Relaxed point defects in ZnGeIn2N4 (P-4)

Each is one defect in a periodic cell, named by the atoms that it adds and removes. Nearby atoms may have rearranged, and its site needn't be the most stable one. Unless it was free, the lattice is the bulk crystal's, which may come from another functional.

N in place of one Ge atom (Ge19In40N81Zn20, charge +1), loosely relaxed in r2SCAN:
160
Lattice="9.5386 0 0 0 9.5386 0 0 0 23.506" pbc="T T T"
N 2.385 2.378 0.009
Zn 9.518 4.782 0.039
Ge 2.38 7.153 0.014
Ge 7.147 7.151 0.004
Zn 4.78 9.526 0.041
N 1.538 1.428 0.838
N 3.233 3.35 0.846
N 6.12 1.18 1.002
N 8.179 3.588 1.003
N 1.337 5.944 1.013
N 6.113 5.951 1.023
N 3.423 8.364 1.011
N 8.18 8.351 1.025
Ge 2.445 0.101 1.985
Zn 0.038 2.407 1.955
Zn 4.73 2.364 1.965
Ge 2.317 4.672 1.988
Zn 4.765 7.14 2.034
Zn 9.533 7.168 2.034
Ge 7.155 0.004 2.06
Ge 7.144 4.766 2.059
N 8.393 1.077 3.014
N 5.908 3.695 3.018
N 3.577 5.719 2.961
N 1.183 8.594 2.956
N 3.612 1.08 3.075
N 1.148 3.692 3.073
N 8.359 5.815 3.064
N 5.938 8.495 3.063
Zn 2.379 7.157 4.001
Ge 0.012 0.031 4.095
Ge 4.769 0.003 4.123
Zn 2.379 2.387 4.114
Zn 7.153 2.386 4.066
Ge 4.75 4.742 4.097
Ge 9.532 4.769 4.122
Zn 7.149 7.157 4.09
N 1.104 1.145 5.149
N 5.88 1.141 5.138
N 3.657 3.627 5.149
N 8.421 3.632 5.138
N 1.116 5.932 5.104
N 5.85 5.899 5.111
N 3.645 8.38 5.104
N 8.452 8.412 5.11
In 2.378 4.783 6.441
In 7.14 4.774 6.441
In 2.383 9.529 6.442
In 7.162 9.535 6.44
In 4.772 2.385 6.489
In 9.53 2.389 6.49
In 0.004 7.16 6.472
In 4.758 7.151 6.471
N 3.554 1.191 7.775
N 8.319 1.197 7.784
N 1.211 3.58 7.775
N 5.981 3.575 7.786
N 3.551 5.973 7.781
N 8.325 5.971 7.766
N 1.208 8.341 7.783
N 5.978 8.338 7.766
In 9.535 0.002 9.096
In 2.382 2.386 9.115
In 7.152 2.387 9.127
In 4.763 4.774 9.093
In 9.535 4.773 9.09
In 2.38 7.156 9.126
In 7.152 7.154 9.113
In 4.769 9.536 9.09
N 1.184 1.191 10.427
N 5.949 1.188 10.431
N 3.582 3.579 10.425
N 8.353 3.584 10.433
N 1.182 5.956 10.432
N 5.954 5.959 10.425
N 8.348 8.349 10.426
N 3.582 8.352 10.431
In 2.381 0.003 11.752
In 7.152 0 11.752
In 0.001 2.385 11.758
In 4.762 2.386 11.758
In 2.383 4.763 11.752
In 7.151 4.774 11.753
In 4.768 7.152 11.755
In 9.535 7.156 11.756
N 3.579 1.184 13.084
N 8.348 1.186 13.08
N 1.19 3.58 13.086
N 5.953 3.588 13.081
N 3.578 5.954 13.079
N 8.348 5.958 13.084
N 5.958 8.349 13.08
N 1.182 8.357 13.082
In 9.531 0.001 14.42
In 2.386 2.383 14.395
In 7.15 2.385 14.384
In 4.769 4.775 14.417
In 9.534 4.765 14.413
In 2.38 7.154 14.384
In 7.153 7.154 14.395
In 4.771 9.536 14.412
N 1.189 1.213 15.736
N 5.966 1.212 15.728
N 3.579 3.558 15.735
N 8.336 3.556 15.729
N 1.191 5.982 15.726
N 5.968 5.982 15.745
N 3.573 8.324 15.724
N 8.335 8.327 15.746
In 7.146 0.007 17.039
In 2.384 4.774 17.02
In 7.155 4.76 17.038
In 2.382 9.532 17.02
In 4.779 2.387 17.067
In 9.523 2.38 17.067
In 9.532 7.141 17.069
In 4.768 7.165 17.069
N 3.625 1.108 18.361
N 8.378 1.118 18.406
N 5.924 3.649 18.405
N 1.138 3.661 18.361
N 3.628 5.881 18.371
N 8.407 5.852 18.399
N 1.136 8.424 18.371
N 5.892 8.455 18.399
Ge 4.734 0.014 19.418
Zn 2.379 2.383 19.392
Ge 0.024 4.752 19.417
Ge 4.762 4.77 19.391
Zn 2.38 7.151 19.441
Zn 7.147 7.151 19.418
Ge -0.001 9.533 19.391
Zn 7.149 2.383 19.507
N 1.074 1.152 20.439
N 3.686 3.612 20.437
N 5.808 5.941 20.449
N 8.489 8.363 20.448
N 1.071 5.911 20.495
N 3.687 8.394 20.496
N 5.712 1.188 20.553
N 8.584 3.579 20.551
Ge 0.096 2.322 21.527
Ge 4.665 2.447 21.529
Zn 2.401 4.728 21.55
Zn 7.161 4.767 21.477
Ge 9.537 7.147 21.452
Ge 4.76 7.157 21.454
Zn 7.135 9.537 21.475
Zn 2.357 0.036 21.551
N 8.36 1.342 22.501
N 5.939 3.426 22.503
N 3.582 6.122 22.511
N 8.348 6.12 22.488
N 1.175 8.182 22.511
N 5.95 8.185 22.489
N 3.342 1.536 22.675
N 1.414 3.239 22.666
Ge 7.149 2.384 23.5
Zn 4.765 4.773 23.48
Zn 9.511 9.515 23.467

N in place of one In atom (Ge20In39N81Zn20, charge +2), loosely relaxed in r2SCAN:
160
Lattice="9.5386 0 0 0 9.5386 0 0 0 23.506" pbc="T T T"
Ge 2.38 2.378 0.012
Ge 7.15 2.381 0.004
Zn 4.766 4.767 -0.002
Ge 2.382 7.148 0.001
Ge 7.15 7.149 0.009
N 1.349 5.953 1.048
N 1.343 1.176 1.059
N 6.115 1.184 1.051
N 3.413 3.573 1.06
N 8.178 3.571 1.058
N 6.12 5.953 1.062
N 3.41 8.337 1.055
N 8.177 8.344 1.062
Zn 9.522 7.128 2.047
Zn 4.759 2.369 2.051
Zn 9.515 2.361 2.053
Ge 2.373 4.761 2.083
Ge 7.146 4.757 2.092
Zn 4.756 7.139 2.056
Ge 2.369 9.514 2.085
Ge 7.131 9.526 2.087
N 3.576 1.023 3.114
N 8.326 1.032 3.144
N 1.157 3.707 3.106
N 5.939 3.706 3.134
N 3.578 5.806 3.134
N 8.352 5.802 3.138
N 1.162 8.456 3.133
N 5.931 8.481 3.137
Zn 2.363 2.364 4.073
Zn 7.112 2.364 4.144
Zn 2.365 7.115 4.14
Zn 7.123 7.125 4.131
Ge 9.502 9.497 4.148
Ge 9.528 4.742 4.157
Ge 4.758 4.755 4.164
Ge 4.743 9.524 4.16
N 1.085 1.123 5.158
N 3.634 3.589 5.165
N 8.425 3.622 5.221
N 5.851 5.888 5.226
N 3.656 8.387 5.223
N 8.411 8.369 5.22
N 5.789 1.133 5.254
N 1.103 5.824 5.251
In 2.307 9.482 6.405
In 9.481 2.309 6.456
In 2.414 4.686 6.496
In 7.122 4.739 6.51
In 9.511 7.094 6.516
In 7.098 9.506 6.471
In 4.687 2.408 6.55
In 4.736 7.119 6.556
N 8.289 1.199 7.785
N 5.925 3.538 7.826
N 3.513 5.901 7.823
N 1.22 8.31 7.781
N 8.381 5.865 7.863
N 5.885 8.396 7.859
N 3.111 1.432 8.017
N 1.452 3.114 8.02
N 2.036 2.032 8.646
In 9.527 9.526 8.991
In 7.123 2.372 9.14
In 2.371 7.12 9.138
In 7.163 7.162 9.134
In 4.651 0.094 9.171
In 0.1 4.645 9.17
In 4.695 4.696 9.182
N 1.508 1.507 9.762
N 5.924 1.202 10.436
N 8.35 3.544 10.422
N 1.194 5.931 10.434
N 5.971 5.972 10.408
N 3.548 8.342 10.418
N 8.418 8.421 10.395
N 3.537 3.541 10.46
In 7.169 0.039 11.729
In 2.479 0.067 11.714
In 0.076 2.478 11.719
In 7.169 4.794 11.744
In 0.032 7.174 11.732
In 4.799 7.17 11.747
In 4.771 2.472 11.756
In 2.469 4.778 11.752
N 8.436 1.22 12.977
N 8.381 5.991 13.037
N 1.217 8.44 12.977
N 5.99 8.388 13.037
N 3.601 1.226 13.055
N 1.23 3.609 13.057
N 6.006 3.615 13.077
N 3.612 6.008 13.076
In 2.406 7.215 14.349
In 0.028 0.032 14.381
In 4.797 0.023 14.392
In 2.405 2.406 14.389
In 7.212 2.408 14.351
In 0.021 4.8 14.392
In 4.794 4.797 14.406
In 7.173 7.178 14.362
N 1.21 1.231 15.693
N 6.005 1.239 15.666
N 3.596 3.58 15.694
N 8.375 3.582 15.688
N 1.222 6.026 15.666
N 5.992 6.014 15.693
N 3.594 8.361 15.689
N 8.372 8.355 15.669
In 2.396 0.02 17.002
In 7.172 0.014 16.987
In 0.014 2.399 17.042
In 4.794 2.397 17.028
In 2.396 4.796 16.988
In 7.168 4.785 16.994
In 0.013 7.174 17.03
In 4.78 7.173 17.036
N 3.651 1.121 18.321
N 8.411 1.116 18.325
N 1.154 3.687 18.321
N 5.923 3.679 18.323
N 3.643 5.889 18.323
N 8.417 5.89 18.32
N 1.151 8.448 18.325
N 5.924 8.453 18.32
Ge 0.009 0.01 19.358
Ge 4.783 0.013 19.357
Zn 2.4 2.402 19.382
Zn 7.164 2.397 19.389
Ge 0.012 4.783 19.357
Ge 4.78 4.78 19.355
Zn 2.395 7.166 19.389
Zn 7.167 7.168 19.384
N 1.058 1.189 20.407
N 5.826 1.186 20.414
N 3.733 3.605 20.411
N 8.503 3.605 20.41
N 1.057 5.954 20.415
N 5.827 5.956 20.407
N 3.734 8.375 20.41
N 8.501 8.373 20.413
Zn 2.389 0.006 21.448
Ge 0.006 2.391 21.429
Ge 4.773 2.391 21.432
Zn 7.159 4.775 21.449
Ge 0.004 7.159 21.432
Ge 4.776 7.16 21.428
Zn 7.158 0.003 21.453
Zn 2.391 4.77 21.453
N 3.583 1.358 22.485
N 8.355 1.359 22.482
N 1.191 3.416 22.488
N 5.96 3.421 22.484
N 3.588 6.126 22.481
N 8.354 6.127 22.486
N 1.19 8.189 22.484
N 5.959 8.187 22.487
Zn 9.531 4.761 23.503
Zn 4.759 9.533 23.502
Zn 9.529 9.532 23.502

N in place of one In atom (Ge20In39N81Zn20, charge -2), loosely relaxed in r2SCAN:
160
Lattice="9.5386 0 0 0 9.5386 0 0 0 23.506" pbc="T T T"
Zn 0.002 0.013 0.01
Zn 4.768 0.011 0.002
Ge 2.384 2.391 0.012
Ge 7.147 2.392 0.013
Zn 4.764 4.776 0.003
Zn 9.528 4.776 0.014
Ge 2.386 7.162 -0.002
Ge 7.146 7.16 -0.002
N 1.36 1.188 1.035
N 6.113 1.192 1.029
N 3.416 3.595 1.026
N 8.169 3.598 1.035
N 1.357 5.962 1.011
N 6.106 5.969 1.019
N 3.424 8.356 1.018
N 8.174 8.365 1.007
Zn 9.534 7.167 2.033
Ge 7.151 0.002 2.077
Zn 4.762 2.394 2.073
Zn 9.532 2.394 2.065
Ge 2.381 4.783 2.078
Ge 7.136 4.791 2.089
Zn 4.764 7.163 2.065
Ge 2.394 9.534 2.087
N 3.614 1.039 3.086
N 8.366 1.036 3.062
N 1.167 3.746 3.059
N 5.915 3.743 3.082
N 3.585 5.832 3.099
N 8.353 5.863 3.055
N 1.179 8.466 3.06
N 5.946 8.491 3.097
Ge 0.039 0.033 4.134
Zn 2.32 2.371 4.113
Zn 7.207 2.408 4.111
Ge 9.491 4.751 4.125
Zn 2.38 7.163 4.144
Zn 7.149 7.16 4.144
Ge 4.779 0 4.165
Ge 4.752 4.779 4.164
N 1.111 1.149 5.099
N 8.415 3.635 5.075
N 5.897 1.166 5.156
N 3.641 3.606 5.155
N 1.077 5.893 5.156
N 5.867 5.9 5.195
N 3.667 8.415 5.197
N 8.457 8.422 5.159
In 2.303 0.079 6.417
In 7.326 0.178 6.416
In 2.203 4.587 6.41
In 7.233 4.688 6.411
In 4.768 2.384 6.486
In 4.766 7.153 6.516
In 9.535 7.155 6.49
N 9.531 2.38 7.104
N 3.45 5.851 7.727
N 6.087 8.445 7.731
N 3.521 1.223 7.789
N 8.71 1.544 7.767
N 0.843 3.191 7.76
N 6.027 3.534 7.786
N 8.345 5.93 7.79
N 1.197 8.366 7.793
In 4.78 0.006 9.047
In 4.76 4.747 9.04
In 2.381 7.13 9.078
In 7.157 7.161 9.077
In 2.363 2.316 9.181
In 7.178 2.435 9.176
In 9.474 4.761 9.154
In 0.072 9.529 9.163
N 5.974 1.181 10.401
N 3.571 3.572 10.398
N 1.189 5.938 10.409
N 5.951 5.946 10.376
N 3.596 8.334 10.378
N 8.346 8.354 10.41
N 1.205 1.159 10.523
N 8.352 3.58 10.513
In 4.771 2.378 11.732
In 2.392 4.762 11.739
In 0.002 7.149 11.737
In 4.775 7.14 11.712
In 7.146 9.527 11.745
In 0.009 2.373 11.807
In 7.125 4.797 11.762
In 2.433 9.486 11.769
N 3.603 1.177 13.071
N 8.34 1.162 13.087
N 1.207 3.591 13.089
N 5.948 3.576 13.067
N 3.592 5.951 13.056
N 8.353 5.962 13.071
N 1.193 8.328 13.073
N 5.949 8.335 13.058
In 2.399 2.374 14.372
In 7.149 2.38 14.371
In 0.001 4.772 14.401
In 4.768 4.766 14.398
In 2.396 7.137 14.371
In 7.151 7.154 14.371
In 0.008 9.522 14.4
In 4.782 9.527 14.4
N 1.2 1.208 15.708
N 5.967 1.209 15.715
N 3.576 3.552 15.714
N 8.341 3.553 15.707
N 1.2 5.98 15.716
N 5.965 5.98 15.71
N 3.576 8.319 15.71
N 8.342 8.318 15.714
In 0.002 2.382 17.034
In 4.772 2.382 17.042
In 2.387 4.765 17.001
In 7.155 4.767 16.998
In 0.002 7.152 17.043
In 4.772 7.152 17.043
In 2.388 9.535 16.997
In 7.159 9.537 17
N 3.628 1.104 18.342
N 8.401 1.106 18.342
N 1.137 3.666 18.341
N 5.908 3.668 18.342
N 3.628 5.873 18.343
N 8.398 5.872 18.342
N 1.138 8.438 18.342
N 5.909 8.438 18.342
Ge 0 0.003 19.367
Ge 4.769 0.003 19.366
Zn 2.382 2.387 19.391
Zn 7.155 2.388 19.391
Ge 4.768 4.77 19.367
Ge 9.537 4.769 19.367
Zn 2.382 7.156 19.391
Zn 7.155 7.157 19.391
N 1.044 1.181 20.417
N 5.816 1.18 20.415
N 3.718 3.597 20.416
N 8.489 3.597 20.418
N 1.045 5.947 20.416
N 5.816 5.949 20.412
N 3.717 8.368 20.413
N 8.489 8.368 20.417
Ge 4.767 2.389 21.434
Ge 9.537 2.39 21.438
Ge 4.767 7.159 21.428
Ge 9.537 7.159 21.435
Zn 2.383 0.009 21.46
Zn 7.155 0.01 21.463
Zn 2.379 4.772 21.464
Zn 7.151 4.773 21.46
N 3.576 1.363 22.471
N 8.347 1.365 22.478
N 1.184 3.419 22.479
N 5.956 3.42 22.471
N 3.577 6.13 22.463
N 8.344 6.129 22.469
N 1.188 8.193 22.469
N 5.954 8.192 22.463

N in place of one In atom (Ge20In39N81Zn20, charge +1, atomic moments summing to 0.7 μB), loosely relaxed in r2SCAN:
160
Lattice="9.5386 0 0 0 9.5386 0 0 0 23.506" pbc="T T T"
Ge 2.379 2.376 0.015
Ge 7.149 2.381 0.009
Zn 4.765 4.766 0.001
Zn 9.53 4.76 0.001
Ge 2.381 7.147 0.006
Ge 7.149 7.149 0.013
Zn 4.757 9.533 0.001
Zn 9.527 9.531 -0.001
N 1.348 5.95 1.048
N 1.341 1.174 1.057
N 6.113 1.184 1.051
N 3.411 3.574 1.058
N 8.177 3.572 1.059
N 6.119 5.952 1.062
N 3.408 8.338 1.056
N 8.175 8.344 1.062
Zn 4.756 2.37 2.059
Zn 9.514 2.359 2.06
Ge 2.372 4.759 2.089
Ge 7.145 4.756 2.098
Zn 4.754 7.139 2.064
Zn 9.521 7.128 2.055
Ge 2.365 9.514 2.092
Ge 7.129 9.527 2.093
N 3.572 1.026 3.114
N 8.325 1.031 3.143
N 1.157 3.703 3.104
N 5.935 3.708 3.133
N 3.578 5.805 3.132
N 8.354 5.799 3.136
N 1.158 8.454 3.132
N 5.926 8.484 3.135
Zn 2.362 2.365 4.094
Zn 7.122 7.124 4.135
Zn 7.109 2.365 4.155
Ge 9.529 4.736 4.164
Ge 4.755 4.755 4.172
Zn 2.365 7.112 4.153
Ge 4.736 9.526 4.167
Ge 9.502 9.499 4.158
N 1.08 1.12 5.161
N 3.638 3.595 5.172
N 8.421 3.618 5.217
N 1.109 5.813 5.249
N 5.852 5.891 5.225
N 3.652 8.384 5.219
N 8.407 8.364 5.215
N 5.779 1.14 5.251
In 2.322 9.498 6.428
In 9.493 2.322 6.475
In 2.41 4.673 6.526
In 7.126 4.741 6.517
In 9.512 7.081 6.514
In 7.084 9.504 6.467
In 4.679 2.409 6.575
In 4.733 7.122 6.563
N 8.265 1.194 7.761
N 5.936 3.547 7.832
N 3.519 5.912 7.831
N 1.216 8.288 7.758
N 8.385 5.859 7.87
N 5.879 8.396 7.865
N 3.134 1.43 7.985
N 1.446 3.137 7.988
N 2.026 2.022 8.612
In 9.508 9.508 8.956
In 7.142 2.379 9.141
In 2.375 7.142 9.14
In 7.156 7.154 9.137
In 4.638 0.121 9.166
In 0.125 4.632 9.169
In 4.688 4.691 9.184
N 1.439 1.439 9.676
N 5.935 1.211 10.435
N 8.383 3.528 10.437
N 1.204 5.939 10.434
N 5.966 5.965 10.421
N 3.533 8.377 10.432
N 8.415 8.416 10.392
N 3.53 3.529 10.464
In 7.176 0.044 11.724
In 2.421 0.15 11.68
In 0.156 2.422 11.687
In 7.195 4.784 11.738
In 0.041 7.18 11.727
In 4.786 7.193 11.739
In 4.776 2.465 11.76
In 2.465 4.779 11.755
N 8.441 1.225 12.978
N 8.386 5.999 13.038
N 1.226 8.441 12.98
N 5.996 8.391 13.037
N 3.613 1.226 13.068
N 1.231 3.62 13.07
N 6.013 3.62 13.078
N 3.62 6.01 13.075
In 7.223 2.405 14.338
In 2.408 7.221 14.337
In 0.028 0.03 14.371
In 4.799 0.024 14.384
In 2.409 2.409 14.383
In 0.022 4.801 14.384
In 4.799 4.8 14.398
In 7.174 7.18 14.355
N 1.211 1.23 15.695
N 6.01 1.243 15.668
N 3.601 3.585 15.698
N 8.376 3.583 15.691
N 1.224 6.031 15.669
N 5.996 6.015 15.698
N 3.598 8.359 15.691
N 8.371 8.355 15.673
In 2.398 0.018 16.996
In 7.172 0.015 16.983
In 0.014 2.398 17.037
In 4.795 2.397 17.024
In 2.397 4.798 16.982
In 7.171 4.782 16.992
In 0.013 7.173 17.026
In 4.782 7.171 17.033
N 3.651 1.12 18.324
N 8.411 1.115 18.329
N 1.155 3.686 18.322
N 5.923 3.679 18.328
N 3.643 5.889 18.327
N 8.417 5.889 18.324
N 1.151 8.447 18.328
N 5.925 8.453 18.324
Ge 0.009 0.009 19.358
Ge 4.782 0.012 19.357
Zn 2.4 2.402 19.38
Zn 7.164 2.396 19.388
Ge 0.013 4.782 19.357
Ge 4.779 4.78 19.356
Zn 2.394 7.166 19.388
Zn 7.167 7.168 19.383
N 1.058 1.187 20.41
N 5.825 1.185 20.418
N 3.732 3.605 20.415
N 8.503 3.605 20.413
N 1.057 5.953 20.418
N 5.826 5.956 20.41
N 3.733 8.375 20.413
N 8.501 8.373 20.416
Ge 0.005 2.39 21.431
Ge 4.772 2.39 21.434
Ge 0.003 7.158 21.434
Ge 4.774 7.159 21.431
Zn 2.388 0.005 21.451
Zn 7.156 0.002 21.455
Zn 2.389 4.769 21.456
Zn 7.158 4.774 21.45
N 3.581 1.357 22.486
N 8.352 1.358 22.483
N 1.19 3.414 22.489
N 5.959 3.42 22.486
N 3.586 6.126 22.482
N 8.352 6.127 22.487
N 1.19 8.187 22.486
N 5.958 8.186 22.489

N in place of one In atom (Ge20In39N81Zn20, charge -1, atomic moments summing to 0.7 μB), loosely relaxed in r2SCAN:
160
Lattice="9.5386 0 0 0 9.5386 0 0 0 23.506" pbc="T T T"
Zn 0.001 0.006 0.002
Zn 4.768 0.008 0
Ge 2.384 2.388 0.009
Ge 7.148 2.389 0.009
Zn 4.761 4.772 0
Zn 9.529 4.773 0.002
Ge 2.386 7.157 -0.001
Ge 7.146 7.158 -0.001
N 1.359 1.185 1.034
N 6.117 1.189 1.031
N 3.414 3.589 1.031
N 8.172 3.593 1.033
N 1.354 5.958 1.016
N 6.108 5.964 1.023
N 3.423 8.351 1.022
N 8.177 8.359 1.015
Zn 9.533 7.16 2.039
Zn 4.763 2.39 2.071
Zn 9.532 2.389 2.057
Ge 2.379 4.778 2.077
Ge 7.137 4.784 2.083
Zn 4.763 7.159 2.063
Ge 2.393 9.53 2.083
Ge 7.151 9.537 2.077
N 3.608 1.039 3.088
N 8.365 1.036 3.071
N 1.168 3.736 3.07
N 5.924 3.734 3.087
N 3.584 5.824 3.103
N 8.353 5.847 3.065
N 1.178 8.467 3.065
N 5.947 8.489 3.101
Ge 0.038 0.03 4.133
Zn 2.32 2.362 4.113
Zn 7.209 2.408 4.113
Ge 9.494 4.743 4.13
Zn 7.145 7.149 4.13
Zn 2.384 7.165 4.131
Ge 4.76 4.775 4.157
Ge 4.772 9.536 4.155
N 1.115 1.143 5.111
N 8.416 3.63 5.103
N 5.889 1.164 5.156
N 3.648 3.602 5.156
N 1.079 5.893 5.158
N 5.869 5.896 5.197
N 3.665 8.414 5.197
N 8.457 8.414 5.158
In 2.31 0.071 6.426
In 7.301 0.154 6.396
In 2.235 4.612 6.395
In 7.224 4.696 6.425
In 4.769 2.382 6.492
In 4.768 7.155 6.508
In 9.537 7.152 6.492
N 9.535 2.384 7.077
N 8.698 1.556 7.725
N 0.848 3.198 7.722
N 3.46 5.86 7.731
N 6.082 8.442 7.733
N 3.523 1.221 7.795
N 6.02 3.536 7.795
N 8.345 5.936 7.799
N 1.192 8.365 7.8
In 4.784 0.009 9.049
In 4.758 4.752 9.045
In 2.384 7.131 9.08
In 7.159 7.17 9.083
In 0.063 0.002 9.156
In 2.364 2.321 9.18
In 7.177 2.434 9.18
In 9.479 4.759 9.151
N 5.976 1.179 10.405
N 3.569 3.576 10.402
N 1.192 5.939 10.407
N 5.948 5.956 10.379
N 3.591 8.343 10.38
N 8.353 8.356 10.412
N 1.196 1.171 10.517
N 8.348 3.589 10.511
In 4.771 2.377 11.734
In 2.39 4.765 11.741
In 0.005 7.147 11.742
In 4.772 7.152 11.717
In 7.159 9.535 11.747
In 0.003 2.383 11.807
In 7.117 4.799 11.767
In 2.423 9.497 11.772
N 3.6 1.18 13.071
N 8.342 1.172 13.09
N 1.205 3.594 13.088
N 5.94 3.579 13.068
N 3.589 5.957 13.052
N 8.351 5.963 13.069
N 1.191 8.334 13.073
N 5.955 8.343 13.054
In 2.401 2.38 14.375
In 7.145 2.388 14.375
In 0 4.777 14.404
In 4.764 4.774 14.399
In 2.392 7.141 14.372
In 7.155 7.16 14.372
In 0.007 9.528 14.406
In 4.782 9.531 14.402
N 1.202 1.213 15.706
N 5.968 1.21 15.713
N 3.578 3.558 15.713
N 8.341 3.557 15.705
N 1.201 5.981 15.713
N 5.966 5.985 15.705
N 3.577 8.321 15.705
N 8.343 8.323 15.713
In 7.157 0 17.007
In 0.002 2.386 17.039
In 4.772 2.384 17.045
In 2.386 4.767 17.007
In 7.153 4.771 17.001
In 0.001 7.152 17.045
In 4.771 7.154 17.044
In 2.388 9.536 17
N 3.63 1.103 18.338
N 8.403 1.106 18.339
N 1.137 3.666 18.34
N 5.909 3.668 18.339
N 3.631 5.874 18.34
N 8.399 5.872 18.338
N 1.139 8.437 18.338
N 5.908 8.437 18.34
Ge 0.001 0.002 19.368
Ge 4.769 0.002 19.368
Zn 2.382 2.385 19.393
Zn 7.156 2.387 19.393
Ge 4.769 4.77 19.368
Ge 9.537 4.77 19.368
Zn 2.383 7.155 19.393
Zn 7.154 7.156 19.393
N 1.046 1.179 20.416
N 5.817 1.179 20.413
N 3.719 3.595 20.413
N 8.489 3.596 20.416
N 1.046 5.947 20.414
N 5.816 5.947 20.413
N 3.719 8.366 20.412
N 8.49 8.366 20.414
Ge 4.767 2.387 21.434
Ge 9.537 2.387 21.436
Ge 4.767 7.157 21.431
Ge 9.537 7.156 21.434
Zn 2.383 0.006 21.461
Zn 7.154 0.007 21.462
Zn 2.379 4.77 21.463
Zn 7.149 4.771 21.462
N 3.578 1.359 22.471
N 8.347 1.361 22.475
N 1.186 3.415 22.476
N 5.955 3.417 22.472
N 3.578 6.125 22.464
N 8.344 6.127 22.469
N 1.189 8.188 22.469
N 5.955 8.19 22.465

Zn in place of one N atom (Ge20In40N79Zn21, charge +1), loosely relaxed in r2SCAN:
160
Lattice="9.5386 0 0 0 9.5386 0 0 0 23.506" pbc="T T T"
Zn 4.771 0.004 -0.002
Ge 2.385 2.386 -0.002
Zn 0.003 4.772 -0.002
Ge 2.384 7.155 -0.001
N 1.353 1.19 1.024
N 6.123 1.191 1.028
N 3.416 3.583 1.027
N 8.187 3.584 1.023
N 1.355 5.959 1.028
N 6.123 5.959 1.021
N 3.415 8.356 1.024
N 8.187 8.355 1.023
Zn 0.004 2.39 2.033
Zn 4.771 2.391 2.035
Zn 0.004 7.162 2.032
Zn 4.771 7.16 2.028
Ge 2.385 0.005 2.065
Ge 7.158 0.005 2.064
Ge 2.388 4.773 2.067
Ge 7.156 4.774 2.059
N 3.593 1.053 3.083
N 8.365 1.055 3.081
N 1.178 3.723 3.083
N 5.946 3.73 3.077
N 3.6 5.824 3.077
N 8.364 5.827 3.071
N 1.179 8.495 3.083
N 5.949 8.492 3.074
Ge 0 0.004 4.122
Ge 4.776 0.003 4.115
Zn 2.395 2.397 4.098
Zn 7.155 2.4 4.086
Ge 0 4.781 4.115
Ge 4.779 4.782 4.122
Zn 2.397 7.162 4.086
Zn 7.154 7.157 4.084
N 1.105 1.143 5.148
N 5.876 1.148 5.135
N 8.423 3.657 5.146
N 1.107 5.92 5.134
N 3.692 8.389 5.147
N 8.432 8.399 5.147
N 3.68 3.648 5.154
N 5.882 5.918 5.162
In 9.536 2.41 6.446
In 2.404 4.804 6.422
In 2.408 9.536 6.401
In 7.14 9.537 6.416
In 4.797 2.407 6.469
In 7.158 4.787 6.457
In 9.533 7.145 6.462
In 4.787 7.16 6.499
N 3.582 1.208 7.729
N 8.29 1.216 7.73
N 1.228 3.605 7.726
N 1.232 8.312 7.733
N 6 3.583 7.807
N 3.565 5.985 7.805
N 8.332 5.989 7.815
N 6.006 8.351 7.814
In 0.202 0.209 8.933
In 4.755 0.032 9.04
In 2.217 2.223 9.042
In 0.032 4.754 9.04
In 7.185 2.381 9.107
In 4.731 4.733 9.072
In 2.38 7.185 9.107
In 7.209 7.211 9.134
N 5.92 1.227 10.394
N 3.48 3.475 10.355
N 8.403 3.575 10.436
N 1.225 5.921 10.394
N 5.964 5.966 10.398
N 3.58 8.397 10.435
N 8.484 8.48 10.483
In 6.94 0.002 11.745
Zn 0.076 0.071 11.748
In 4.747 2.423 11.722
In 2.427 4.746 11.717
In 7.12 4.747 11.725
In 4.75 7.12 11.73
In 2.541 0.046 11.841
In 0.05 2.538 11.844
In 0.003 6.935 11.75
N 8.319 1.101 13.069
N 3.671 1.227 13.139
N 5.948 3.574 13.058
N 1.237 3.668 13.138
N 3.574 5.943 13.058
N 8.306 5.895 13.089
N 1.106 8.314 13.071
N 5.906 8.305 13.088
In 2.401 2.394 14.407
In 7.125 2.373 14.384
In 4.77 4.768 14.41
In 2.376 7.122 14.385
In 7.147 7.141 14.386
In 9.522 4.781 14.472
In 4.788 9.515 14.471
In 9.521 9.515 14.558
N 1.212 1.225 15.731
N 5.975 1.206 15.737
N 8.328 3.527 15.711
N 3.585 3.565 15.723
N 1.19 5.991 15.738
N 5.96 5.974 15.709
N 3.55 8.305 15.711
N 8.305 8.285 15.756
In 2.389 4.767 17.027
In 7.146 4.761 17.017
In 2.392 9.529 17.034
In 4.77 2.387 17.069
In 9.533 2.388 17.077
In 4.766 7.141 17.06
In 9.535 7.14 17.097
In 7.144 9.534 17.053
N 3.633 1.1 18.345
N 1.138 3.665 18.346
N 5.907 3.664 18.349
N 3.632 5.869 18.349
N 8.39 5.854 18.35
N 8.404 1.1 18.351
N 1.138 8.435 18.351
N 5.893 8.423 18.351
Zn 2.384 2.381 19.404
Zn 7.152 2.384 19.409
Ge 4.769 4.767 19.382
Ge 9.536 4.763 19.383
Zn 2.388 7.147 19.408
Zn 7.145 7.141 19.407
Ge 0.001 9.537 19.385
Ge 4.765 9.534 19.383
N 1.05 1.175 20.42
N 5.816 1.173 20.416
N 3.718 3.589 20.416
N 8.489 3.588 20.42
N 1.047 5.944 20.415
N 5.814 5.942 20.423
N 3.716 8.36 20.421
N 8.486 8.356 20.413
Ge 0 2.383 21.44
Ge 4.769 2.383 21.437
Ge 4.768 7.153 21.439
Ge 9.538 7.152 21.436
Zn 2.384 0 21.47
Zn 2.384 4.768 21.465
Zn 7.154 4.767 21.468
Zn 7.153 9.536 21.464
N 3.581 1.354 22.473
N 8.349 1.351 22.472
N 1.188 3.416 22.473
N 5.957 3.415 22.472
N 3.579 6.122 22.473
N 8.35 6.122 22.473
N 1.186 8.184 22.472
N 5.957 8.186 22.473
Zn 0.001 0.002 23.503
Ge 7.155 2.385 23.504
Zn 4.769 4.77 23.503
Ge 7.155 7.156 23.503
